Relaxed structures from a DFT study of these cases:
- (cyclopentadienyl)tris(dimethylamido)hafnium adsorbed on a full inhibitor layer of ethanol (bound by EtOH → C2H5O* + ½ H2; 5.7 per nm²) on bare Ru(0001)
- the reaction HfCp(NMe2)3 → C11H22HfN3* + H* (by C-H scission; HfCp(NMe2)3 = (cyclopentadienyl)tris(dimethylamido)hafnium) at a full inhibitor layer of ethanol (bound by EtOH → C2H5O* + ½ H2; 5.7 per nm²) on bare Ru(0001)
- the reaction [C2H5O]* + HfCp(NMe2)3 → NMe2* + [C2H5O]Hf(C5H5)(NMe2)2 (HfCp(NMe2)3 = (cyclopentadienyl)tris(dimethylamido)hafnium) at a full inhibitor layer of ethanol (bound by EtOH → C2H5O* + ½ H2; 5.7 per nm²) on bare Ru(0001)
- the reaction HfCp(NMe2)3 → Hf(C5H5)(NMe2)2* + NMe2* (HfCp(NMe2)3 = (cyclopentadienyl)tris(dimethylamido)hafnium) at a full inhibitor layer of ethanol (bound by EtOH → C2H5O* + ½ H2; 5.7 per nm²) on bare Ru(0001)
- (cyclopentadienyl)tris(dimethylamido)hafnium adsorbed on a full inhibitor layer of ethanol (bound by EtOH → C2H5O* + ½ H2; 5.7 per nm²), less one molecule per cell, on bare Ru(0001)
- the reaction [C2H5O]* + HfCp(NMe2)3 → NMe2* + [C2H5O]Hf(C5H5)(NMe2)2 (HfCp(NMe2)3 = (cyclopentadienyl)tris(dimethylamido)hafnium) at a full inhibitor layer of ethanol (bound by EtOH → C2H5O* + ½ H2; 5.7 per nm²), less one molecule per cell, on bare Ru(0001)
- the reaction HfCp(NMe2)3 → C11H22HfN3* + H* (by C-H scission; HfCp(NMe2)3 = (cyclopentadienyl)tris(dimethylamido)hafnium) at a full inhibitor layer of ethanol (bound by EtOH → C2H5O* + ½ H2; 5.7 per nm²), less one molecule per cell, on bare Ru(0001)
- the reaction HfCp(NMe2)3 → Hf(C5H5)(NMe2)2* + NMe2* (HfCp(NMe2)3 = (cyclopentadienyl)tris(dimethylamido)hafnium) at a full inhibitor layer of ethanol (bound by EtOH → C2H5O* + ½ H2; 5.7 per nm²), less one molecule per cell, on bare Ru(0001)

They can include metastable forms and reference structures, such as a clean host or a free molecule. Learned potentials proposed many of the starting structures, and made any amorphous part.

A slab (C29H68HfN3O9Ru100), relaxed in r2SCAN+rVV10 with the first 50 atoms held:
210
Lattice="13.485 0 0 -6.7425 11.6784 0 0 0 30" pbc="T T F"
Ru 0 1.557 6
Ru 2.697 1.557 6
Ru 5.394 1.557 6
Ru 8.091 1.557 6
Ru 10.788 1.557 6
Ru -1.349 3.893 6
Ru 1.348 3.893 6
Ru 4.045 3.893 6
Ru 6.742 3.893 6
Ru 9.439 3.893 6
Ru -2.697 6.229 6
Ru 0 6.229 6
Ru 2.697 6.229 6
Ru 5.394 6.229 6
Ru 8.091 6.229 6
Ru -4.046 8.564 6
Ru -1.349 8.564 6
Ru 1.348 8.564 6
Ru 4.045 8.564 6
Ru 6.742 8.564 6
Ru -5.394 10.9 6
Ru -2.697 10.9 6
Ru 0 10.9 6
Ru 2.697 10.9 6
Ru 5.394 10.9 6
Ru 1.348 0.779 8.126
Ru 4.045 0.779 8.126
Ru 6.742 0.779 8.126
Ru 9.439 0.779 8.126
Ru 12.136 0.779 8.126
Ru 0 3.114 8.126
Ru 2.697 3.114 8.126
Ru 5.394 3.114 8.126
Ru 8.091 3.114 8.126
Ru 10.788 3.114 8.126
Ru -1.349 5.45 8.126
Ru 1.348 5.45 8.126
Ru 4.045 5.45 8.126
Ru 6.742 5.45 8.126
Ru 9.439 5.45 8.126
Ru -2.697 7.786 8.126
Ru 0 7.786 8.126
Ru 2.697 7.786 8.126
Ru 5.394 7.786 8.126
Ru 8.091 7.786 8.126
Ru -4.046 10.121 8.126
Ru -1.349 10.121 8.126
Ru 1.348 10.121 8.126
Ru 4.045 10.121 8.126
Ru 6.742 10.121 8.126
Ru -1.349 3.895 10.24
Ru 4.051 3.897 10.247
Ru 6.745 3.878 10.242
Ru -0.004 6.232 10.218
Ru 8.102 6.235 10.235
Ru -4.052 8.551 10.231
Ru -1.336 8.569 10.242
Ru 6.739 8.561 10.218
Ru -2.69 10.909 10.226
Ru 2.707 10.895 10.247
Ru 2.681 1.545 10.265
Ru 0.019 1.556 10.262
Ru 5.391 1.554 10.262
Ru 8.097 1.565 10.262
Ru 10.779 1.558 10.269
Ru 1.359 3.881 10.263
Ru 9.443 3.883 10.252
Ru -2.702 6.218 10.262
Ru 2.71 6.23 10.266
Ru 5.375 6.225 10.294
Ru 1.35 8.571 10.272
Ru 4.045 8.568 10.266
Ru -5.402 10.917 10.279
Ru -0.001 10.896 10.257
Ru 5.39 10.896 10.267
Ru 4.063 0.793 12.31
Ru 9.416 0.766 12.308
Ru 12.141 0.753 12.273
Ru -0.049 3.11 12.307
Ru 5.417 3.094 12.291
Ru 10.865 3.112 12.333
Ru 2.738 3.15 12.31
Ru 8.136 3.17 12.336
Ru 6.754 5.425 12.273
Ru 9.389 5.435 12.295
Ru -1.333 5.48 12.271
Ru 1.302 5.488 12.272
Ru -2.733 7.821 12.276
Ru 0.004 7.765 12.304
Ru 2.722 7.779 12.299
Ru 5.398 7.785 12.308
Ru 8.056 7.788 12.286
Ru -3.997 10.109 12.264
Ru -1.387 10.082 12.309
Ru 1.335 10.13 12.3
Ru 6.736 10.084 12.29
Ru 1.378 0.775 12.384
Ru 6.781 0.763 12.356
Ru 4.004 5.403 12.365
Ru 4.03 10.12 12.379
H 5.433 1.491 13.394
O 6.755 8.499 13.839
O 8.07 0.005 13.89
O -0.128 6.269 13.861
O -2.729 9.268 13.871
O 8.375 4.616 13.994
O -1.276 3.198 14.056
O 3.366 4.132 14.09
O 1.67 0.756 14.395
O 4.087 10.114 14.397
H 1.48 4.768 14.669
H 3.336 8.212 14.703
H 11.83 1.275 14.77
H 2.164 9.51 14.842
H 10.133 4.101 14.921
H -5.215 10.435 14.866
H 6.74 11.294 14.86
H 4.037 2.124 14.981
C -1.087 2.185 15.042
H 5.431 3.967 14.991
H -3.633 6.582 14.965
H -0.026 1.921 15.051
C 2.399 4.354 15.105
C 3.216 9.266 15.066
C -5.677 11.4 15.124
H 9.167 1.935 15.216
C 9.173 4.566 15.17
H 6.607 6.233 15.179
C -0.434 6.375 15.244
H 5.024 6.995 15.208
C 7.909 0.219 15.285
H -1.519 6.459 15.34
C 6.663 8.375 15.253
H -0.007 8.477 15.31
C -2.787 9.214 15.282
H 6.79 2.888 15.367
H -2.869 11.333 15.402
H 6.954 0.734 15.451
H 2.116 3.371 15.521
C 6.034 7.054 15.616
H -2.179 8.377 15.636
H -3.824 9.019 15.584
H 6.065 9.217 15.612
H -1.243 10.666 15.604
H 9.995 0.46 15.714
H -0.138 5.441 15.736
C 9.415 5.946 15.742
H 7.673 8.457 15.672
C 9.068 1.026 15.815
C 6.008 3.516 15.803
H 3.16 6.252 15.755
H 1.35 7.447 15.752
C 0.273 7.565 15.846
H 1.103 10.92 15.782
H 8.674 3.929 15.912
C -2.297 10.519 15.851
C 4.185 2.058 16.056
H 8.493 6.416 16.08
C 2.916 5.28 16.185
C -1.504 2.661 16.422
H 6.471 4.308 16.388
H 10.929 2.941 16.462
H 3.511 1.438 16.633
H -3.377 5.886 16.588
C 3.431 9.309 16.577
C -5.57 11.628 16.628
N 5.129 2.706 16.658
H -0.905 3.526 16.721
H 3.817 4.891 16.666
H 5.986 6.924 16.704
H 0.843 0.959 16.889
H 8.913 1.305 16.863
H 0.02 7.678 16.906
H 4.427 8.957 16.85
H 3.323 10.333 16.941
H -2.42 10.536 16.939
H 2.15 5.429 16.954
H -4.545 11.496 16.978
H 2.696 8.682 17.088
H 12.144 1.861 17.15
H -6.202 10.913 17.165
H 7.726 5.504 17.931
H 5.785 0.093 18.007
H 2.356 2.928 18.047
H 7.944 3.759 18.114
H 0.749 11.366 18.074
C 7.675 4.678 18.649
C 6.664 0.113 18.658
Hf 5.476 2.816 18.821
C 2.935 2.778 18.946
H 3.285 0.576 18.956
N 6.964 1.468 19.085
H 9.04 1.184 19.322
N 6.349 4.58 19.255
H 6.036 6.663 19.301
C 3.435 1.54 19.421
H 8.447 4.847 19.413
H -0.266 11.122 19.511
H 3.138 4.84 19.731
C 3.346 3.787 19.839
C 8.163 1.519 19.893
C 6.046 5.796 19.976
H 8.352 2.534 20.244
H 5.074 5.736 20.461
C 4.155 1.786 20.617
H 6.803 5.996 20.747
H 8.079 0.865 20.773
C 4.107 3.179 20.869
H 4.654 1.045 21.222
H 4.58 3.687 21.697

A slab (C18H45O9Ru100), relaxed in r2SCAN+rVV10 with the first 50 atoms held:
172
Lattice="13.485 0 0 -6.7425 11.6784 0 0 0 25" pbc="T T F"
Ru 0 1.557 6
Ru 2.697 1.557 6
Ru 5.394 1.557 6
Ru 8.091 1.557 6
Ru 10.788 1.557 6
Ru -1.349 3.893 6
Ru 1.348 3.893 6
Ru 4.045 3.893 6
Ru 6.742 3.893 6
Ru 9.439 3.893 6
Ru -2.697 6.229 6
Ru 0 6.229 6
Ru 2.697 6.229 6
Ru 5.394 6.229 6
Ru 8.091 6.229 6
Ru -4.046 8.564 6
Ru -1.349 8.564 6
Ru 1.348 8.564 6
Ru 4.045 8.564 6
Ru 6.742 8.564 6
Ru -5.394 10.9 6
Ru -2.697 10.9 6
Ru 0 10.9 6
Ru 2.697 10.9 6
Ru 5.394 10.9 6
Ru 1.348 0.779 8.126
Ru 4.045 0.779 8.126
Ru 6.742 0.779 8.126
Ru 9.439 0.779 8.126
Ru 12.136 0.779 8.126
Ru 0 3.114 8.126
Ru 2.697 3.114 8.126
Ru 5.394 3.114 8.126
Ru 8.091 3.114 8.126
Ru 10.788 3.114 8.126
Ru -1.349 5.45 8.126
Ru 1.348 5.45 8.126
Ru 4.045 5.45 8.126
Ru 6.742 5.45 8.126
Ru 9.439 5.45 8.126
Ru -2.697 7.786 8.126
Ru 0 7.786 8.126
Ru 2.697 7.786 8.126
Ru 5.394 7.786 8.126
Ru 8.091 7.786 8.126
Ru -4.046 10.121 8.126
Ru -1.349 10.121 8.126
Ru 1.348 10.121 8.126
Ru 4.045 10.121 8.126
Ru 6.742 10.121 8.126
Ru 0.002 1.553 10.249
Ru 2.685 1.552 10.242
Ru -1.353 3.895 10.241
Ru 4.056 3.897 10.224
Ru -0.001 6.227 10.216
Ru 8.106 6.233 10.243
Ru -4.052 8.544 10.238
Ru -1.334 8.567 10.248
Ru 6.744 8.561 10.216
Ru -2.681 10.909 10.245
Ru 2.706 10.895 10.248
Ru 5.396 1.553 10.296
Ru 8.089 1.564 10.261
Ru 10.778 1.558 10.268
Ru 1.353 3.886 10.255
Ru 6.738 3.87 10.257
Ru 9.443 3.878 10.259
Ru -2.698 6.212 10.263
Ru 2.71 6.231 10.267
Ru 5.382 6.232 10.287
Ru 1.347 8.571 10.282
Ru 4.048 8.572 10.269
Ru -5.405 10.912 10.275
Ru -0.009 10.902 10.256
Ru 5.387 10.897 10.266
Ru 12.156 0.741 12.275
Ru 1.397 0.786 12.332
Ru 3.984 0.774 12.335
Ru 6.776 0.765 12.322
Ru 9.396 0.769 12.309
Ru -0.045 3.096 12.297
Ru 2.721 3.145 12.271
Ru 5.367 3.12 12.322
Ru 10.869 3.099 12.347
Ru 8.098 3.161 12.329
Ru 4.032 5.448 12.335
Ru 6.788 5.43 12.291
Ru 9.413 5.428 12.298
Ru -1.32 5.467 12.284
Ru 1.307 5.479 12.29
Ru -2.716 7.821 12.277
Ru 0.016 7.757 12.311
Ru 2.73 7.768 12.302
Ru 5.409 7.79 12.312
Ru 8.057 7.796 12.296
Ru -4.02 10.091 12.257
Ru -1.382 10.071 12.319
Ru 1.323 10.146 12.304
Ru 6.735 10.103 12.303
Ru 4.023 10.118 12.377
O 3.973 3.893 13.824
O 6.768 8.595 13.823
O 8.059 0.068 13.891
O 8.202 4.654 13.912
O -0.009 6.118 13.863
O -2.594 9.199 13.9
O 2.548 0.887 14.074
O -1.208 3.095 14.051
O 4.042 10.093 14.379
H 3.322 8.182 14.674
H 11.993 1.151 14.774
H 2.122 9.466 14.837
H -4.005 10.693 14.941
H 0.111 1.86 15.034
C -0.962 2.087 15.033
H -3.076 5.744 15.009
C 3.181 9.228 15.049
H 9.557 1.842 15.064
C -4.462 11.667 15.148
C 3.761 3.794 15.235
C 0.081 5.768 15.244
C -2.261 8.868 15.247
H -0.314 9.717 15.154
H -5.546 11.503 15.209
C 8.013 0.394 15.283
C 8.621 4.601 15.276
H 0.401 4.723 15.296
H -1.89 7.837 15.272
C 6.776 8.627 15.25
H 7.18 1.088 15.441
H 3.166 2.895 15.401
H 9.173 3.67 15.424
H 6.806 6.493 15.359
H 9.004 6.724 15.437
H 3.18 4.669 15.546
H 2.034 6.613 15.496
H 5.194 7.192 15.49
H 10.127 0.271 15.616
H 5.671 2.885 15.564
C 9.506 5.773 15.628
H 7.811 8.798 15.572
H 6.16 9.477 15.557
C 9.321 0.998 15.718
H -0.924 5.83 15.679
H -1.556 10.853 15.685
H 5.648 4.643 15.779
C 6.239 7.322 15.784
H -3.179 8.907 15.848
C -1.214 9.819 15.767
H 1.06 11.158 15.845
C 5.086 3.725 15.95
H 7.73 4.564 15.911
H 0.714 7.72 15.889
C 1.045 6.681 15.955
H 3.847 0.822 16.38
C -1.386 2.573 16.405
H 11.075 2.947 16.384
C 2.793 0.547 16.461
C 3.408 9.263 16.555
H -0.736 3.38 16.745
H 9.794 5.729 16.683
H 9.262 1.348 16.752
H 2.229 1.433 16.761
H 4.441 9.023 16.805
H -0.968 9.606 16.811
H 6.312 7.281 16.874
H 4.939 3.595 17.025
H 1.128 6.405 17.01
H 3.186 10.255 16.952
H 12.153 1.755 17.13
H 2.758 8.542 17.055
H -4.048 11.476 17.251

A slab (C18H45O9Ru100), relaxed in r2SCAN+rVV10 with the first 50 atoms held:
172
Lattice="13.485 0 0 -6.7425 11.6784 0 0 0 25" pbc="T T F"
Ru 0 1.557 6
Ru 2.697 1.557 6
Ru 5.394 1.557 6
Ru 8.091 1.557 6
Ru 10.788 1.557 6
Ru -1.349 3.893 6
Ru 1.348 3.893 6
Ru 4.045 3.893 6
Ru 6.742 3.893 6
Ru 9.439 3.893 6
Ru -2.697 6.229 6
Ru 0 6.229 6
Ru 2.697 6.229 6
Ru 5.394 6.229 6
Ru 8.091 6.229 6
Ru -4.046 8.564 6
Ru -1.349 8.564 6
Ru 1.348 8.564 6
Ru 4.045 8.564 6
Ru 6.742 8.564 6
Ru -5.394 10.9 6
Ru -2.697 10.9 6
Ru 0 10.9 6
Ru 2.697 10.9 6
Ru 5.394 10.9 6
Ru 1.348 0.779 8.126
Ru 4.045 0.779 8.126
Ru 6.742 0.779 8.126
Ru 9.439 0.779 8.126
Ru 12.136 0.779 8.126
Ru 0 3.114 8.126
Ru 2.697 3.114 8.126
Ru 5.394 3.114 8.126
Ru 8.091 3.114 8.126
Ru 10.788 3.114 8.126
Ru -1.349 5.45 8.126
Ru 1.348 5.45 8.126
Ru 4.045 5.45 8.126
Ru 6.742 5.45 8.126
Ru 9.439 5.45 8.126
Ru -2.697 7.786 8.126
Ru 0 7.786 8.126
Ru 2.697 7.786 8.126
Ru 5.394 7.786 8.126
Ru 8.091 7.786 8.126
Ru -4.046 10.121 8.126
Ru -1.349 10.121 8.126
Ru 1.348 10.121 8.126
Ru 4.045 10.121 8.126
Ru 6.742 10.121 8.126
Ru 0.009 1.546 10.246
Ru 2.687 1.554 10.242
Ru 5.394 1.556 10.247
Ru 10.782 1.555 10.238
Ru -1.362 3.902 10.244
Ru 6.747 3.878 10.247
Ru 0.003 6.23 10.249
Ru 5.384 6.234 10.241
Ru -1.365 8.564 10.249
Ru 1.357 8.565 10.246
Ru 6.74 8.559 10.219
Ru -0.002 10.906 10.25
Ru 2.683 10.905 10.245
Ru 8.08 1.568 10.27
Ru 1.36 3.899 10.285
Ru 4.053 3.892 10.252
Ru 9.431 3.896 10.264
Ru -2.688 6.216 10.266
Ru 2.702 6.221 10.289
Ru 8.11 6.22 10.251
Ru -4.034 8.567 10.251
Ru 4.029 8.56 10.259
Ru -5.397 10.907 10.264
Ru -2.699 10.9 10.255
Ru 5.393 10.903 10.258
Ru 4.042 0.816 12.286
Ru 6.778 0.806 12.3
Ru 9.392 0.776 12.294
Ru 12.115 0.818 12.297
Ru -0.018 3.084 12.272
Ru 2.711 3.087 12.31
Ru 8.125 3.084 12.306
Ru 10.798 3.083 12.312
Ru 6.706 5.406 12.267
Ru -1.271 5.456 12.328
Ru 1.304 5.462 12.317
Ru 4.075 5.462 12.313
Ru 9.461 5.486 12.346
Ru -2.76 7.743 12.34
Ru -0.027 7.834 12.282
Ru 2.72 7.78 12.339
Ru 5.413 7.802 12.293
Ru 8.04 7.807 12.256
Ru -4.007 10.148 12.29
Ru -1.324 10.105 12.305
Ru 1.314 10.147 12.319
Ru 6.732 10.091 12.283
Ru 4.041 10.154 12.296
Ru 1.355 0.747 12.364
Ru 5.424 3.116 12.428
O 6.794 8.437 13.846
O 4.008 2.211 13.871
O 12.063 2.301 13.864
O 5.595 4.715 13.917
O -0.064 9.37 13.889
H 4.304 10.243 13.907
O -3.607 6.718 14.038
O 0.164 5.675 14.057
H 3.544 7.877 14.318
O 1.33 0.778 14.351
H 1.751 7.635 14.485
H -4.594 10.575 14.634
H 7.129 10.689 14.793
H 8.107 4.415 14.942
H 0.335 3.812 14.964
H -2.673 5.167 15.037
C 2.704 7.707 15.041
C -5.423 11.235 15.015
H 10.577 0.436 15.128
H 7.212 2.895 15.099
C 0.629 4.855 15.131
H 1.722 4.87 15.102
H -1.855 6.722 15.135
H -2.111 10.631 15.138
H 9.73 1.993 15.185
C -2.841 6.247 15.153
H 7.452 7.083 15.222
C 7.145 8.132 15.196
H -2.369 8.889 15.192
C 4.08 1.884 15.263
C 11.872 2.15 15.271
C 5.991 4.661 15.288
C -0.302 9.494 15.294
H 3.817 0.829 15.369
H 8.034 8.72 15.442
H 2.556 9.865 15.424
C 7.293 3.919 15.482
C 10.582 1.431 15.582
H 5.122 2.004 15.581
H 6.068 5.691 15.649
H 2.881 6.772 15.572
C -1.766 9.702 15.599
H -0.741 1.609 15.651
H -1.619 3.154 15.713
H 0.286 10.343 15.661
H 2.107 2.505 15.775
H 0.064 8.584 15.782
H 3.318 3.793 15.916
H 5.193 4.178 15.852
H 5.169 7.745 15.949
C 2.67 8.892 15.948
C 3.13 2.73 16.074
C 6.01 8.409 16.146
H 5.658 9.439 16.057
H 7.55 3.87 16.544
C 0.16 5.346 16.484
H 8.98 6.014 16.516
C -3.548 6.534 16.461
C -5.286 11.388 16.523
H -0.914 5.228 16.617
H 0.415 6.399 16.627
H -3.727 7.603 16.583
H 10.457 1.325 16.662
H -1.922 9.758 16.68
H 2.408 0.163 16.801
H 0.651 0.334 16.916
H -5.351 10.411 17.006
H 3.249 2.514 17.139
O 2.775 8.825 17.149
H 6.332 8.242 17.177
H 0.662 4.773 17.269
H -2.931 6.197 17.298

A slab (C29H68HfN3O9Ru100), relaxed in r2SCAN+rVV10 with the first 50 atoms held:
210
Lattice="13.485 0 0 -6.7425 11.6784 0 0 0 30" pbc="T T F"
Ru 0 1.557 6
Ru 2.697 1.557 6
Ru 5.394 1.557 6
Ru 8.091 1.557 6
Ru 10.788 1.557 6
Ru -1.349 3.893 6
Ru 1.348 3.893 6
Ru 4.045 3.893 6
Ru 6.742 3.893 6
Ru 9.439 3.893 6
Ru -2.697 6.229 6
Ru 0 6.229 6
Ru 2.697 6.229 6
Ru 5.394 6.229 6
Ru 8.091 6.229 6
Ru -4.046 8.564 6
Ru -1.349 8.564 6
Ru 1.348 8.564 6
Ru 4.045 8.564 6
Ru 6.742 8.564 6
Ru -5.394 10.9 6
Ru -2.697 10.9 6
Ru 0 10.9 6
Ru 2.697 10.9 6
Ru 5.394 10.9 6
Ru 1.348 0.779 8.126
Ru 4.045 0.779 8.126
Ru 6.742 0.779 8.126
Ru 9.439 0.779 8.126
Ru 12.136 0.779 8.126
Ru 0 3.114 8.126
Ru 2.697 3.114 8.126
Ru 5.394 3.114 8.126
Ru 8.091 3.114 8.126
Ru 10.788 3.114 8.126
Ru -1.349 5.45 8.126
Ru 1.348 5.45 8.126
Ru 4.045 5.45 8.126
Ru 6.742 5.45 8.126
Ru 9.439 5.45 8.126
Ru -2.697 7.786 8.126
Ru 0 7.786 8.126
Ru 2.697 7.786 8.126
Ru 5.394 7.786 8.126
Ru 8.091 7.786 8.126
Ru -4.046 10.121 8.126
Ru -1.349 10.121 8.126
Ru 1.348 10.121 8.126
Ru 4.045 10.121 8.126
Ru 6.742 10.121 8.126
Ru 5.403 1.541 10.244
Ru 8.094 1.544 10.243
Ru 10.785 1.545 10.247
Ru 0.01 1.552 10.237
Ru 2.69 1.552 10.242
Ru -1.349 3.904 10.241
Ru 4.053 3.902 10.234
Ru 0.01 6.231 10.232
Ru 6.746 8.559 10.22
Ru -0.013 10.909 10.239
Ru 1.363 3.896 10.267
Ru 6.741 3.897 10.255
Ru 9.446 3.89 10.266
Ru -2.68 6.237 10.266
Ru 2.693 6.223 10.263
Ru 5.401 6.236 10.269
Ru 8.093 6.229 10.258
Ru 1.34 8.544 10.267
Ru -4.033 8.559 10.259
Ru -1.343 8.561 10.263
Ru 4.041 8.565 10.253
Ru -5.403 10.91 10.266
Ru -2.695 10.898 10.263
Ru 2.707 10.905 10.272
Ru 5.396 10.902 10.266
Ru 4.073 0.811 12.296
Ru 12.128 0.806 12.313
Ru -0.029 3.095 12.273
Ru 2.738 3.121 12.291
Ru 5.36 3.082 12.27
Ru 8.104 3.121 12.27
Ru 10.837 3.101 12.298
Ru 9.452 5.44 12.293
Ru -1.34 5.454 12.286
Ru 1.344 5.466 12.301
Ru 4.027 5.468 12.3
Ru 2.777 7.8 12.293
Ru 5.384 7.817 12.323
Ru 8.057 7.81 12.278
Ru -4.023 10.138 12.287
Ru -1.322 10.097 12.312
Ru 1.367 10.086 12.28
Ru 4.026 10.133 12.296
Ru 6.73 10.092 12.294
Ru 1.363 0.757 12.35
Ru 6.819 0.774 12.352
Ru 9.382 0.782 12.368
Ru 6.714 5.418 12.357
Ru -2.763 7.761 12.354
Ru 0.032 7.791 12.465
O 4.07 2.338 13.844
O 6.802 8.498 13.85
O -1.279 2.371 13.85
O -0.231 9.312 13.939
O 0.384 6.269 13.969
N 8.1 0.949 14.083
H 7.65 3.11 14.169
O 1.463 0.786 14.333
H 9.418 5.75 14.32
O -3.01 7.568 14.342
O 6.563 5.27 14.365
H 4.505 4.998 14.474
H -4.415 10.587 14.523
H -2.297 5.65 14.65
H 5.068 6.651 14.735
H 1.651 10.625 14.717
C 8.04 2.241 14.764
C -3.187 6.293 14.828
H -6.153 10.683 14.813
C 5.342 5.601 14.936
H 2.159 6.017 14.993
H -2.614 9.837 15.027
C -5.219 11.24 14.975
C 1.466 11.616 15.136
H 9.008 2.527 15.19
C 1.155 6.417 15.175
C 7.077 8.254 15.234
C -1.114 2.345 15.267
C 4.159 2.258 15.266
H 7.184 7.173 15.342
C -0.637 9.104 15.296
H 12.315 0.219 15.362
H 1.27 7.483 15.39
H -0.968 8.069 15.399
H 4.145 1.198 15.535
H -0.044 2.405 15.479
H 8.05 8.704 15.457
H 10.741 0.98 15.566
H 7.297 2.199 15.576
H 2.079 2.53 15.622
H 5.13 2.669 15.56
H 3.011 4.04 15.648
H -1.47 11.075 15.586
H -1.609 3.235 15.677
C -1.764 10.027 15.68
H 0.55 11.594 15.74
H 9.034 0.179 15.812
C 11.798 1.066 15.82
H 5.012 8.403 15.84
C 3.018 2.988 15.933
H 0.241 9.267 15.935
H 0.406 4.621 16.076
C 5.988 8.803 16.126
H 5.932 9.89 16.073
C 0.486 5.683 16.312
C -3.507 6.299 16.315
C 5.349 5.373 16.44
H -0.516 6.073 16.499
H 9.032 6.804 16.51
C -4.959 11.386 16.466
H 2.745 0.185 16.661
H 5.515 4.323 16.684
H 9.919 5.283 16.707
H -2.075 9.832 16.71
H -2.717 6.835 16.848
H 0.999 0.319 16.919
H 11.9 1.008 16.907
H 4.4 5.685 16.884
H 6.152 5.957 16.895
H 3.733 10.267 16.916
H 3.111 2.923 17.021
H -4.957 10.408 16.952
H 10.212 2.745 17.139
H 1.076 5.789 17.227
H 6.183 8.523 17.164
H 7.671 3.539 17.435
H 2.106 9.826 17.437
H 5.12 1.184 17.674
C 3.076 10.207 17.793
C 9.734 3.011 18.068
C 8.391 3.41 18.23
H -0.655 10.658 18.177
O 2.91 11.488 18.332
H 3.771 8.253 18.393
H 5.743 2.621 18.505
C 5.523 1.561 18.626
C 3.656 9.252 18.819
N 6.699 0.829 19.023
C -0.336 11.083 19.137
H 4.635 9.6 19.153
Hf 8.674 1.128 19.364
H 4.718 1.464 19.371
C 10.335 2.971 19.35
H 0.546 10.525 19.474
H 11.357 2.69 19.562
C 8.161 3.63 19.612
H 3.001 9.189 19.691
H -1.133 10.896 19.871
H 7.225 3.93 20.06
C 9.363 3.366 20.303
H 10.903 0.054 20.97
N 8.848 0.381 21.258
H 9.509 3.426 21.371
C 10.165 0.087 21.777
H 6.869 0.634 21.89
C 7.857 0.432 22.307
H 3.45 10.786 22.279
H 10.502 0.837 22.512
H 1.064 11.159 22.858
H 8.078 1.218 23.05
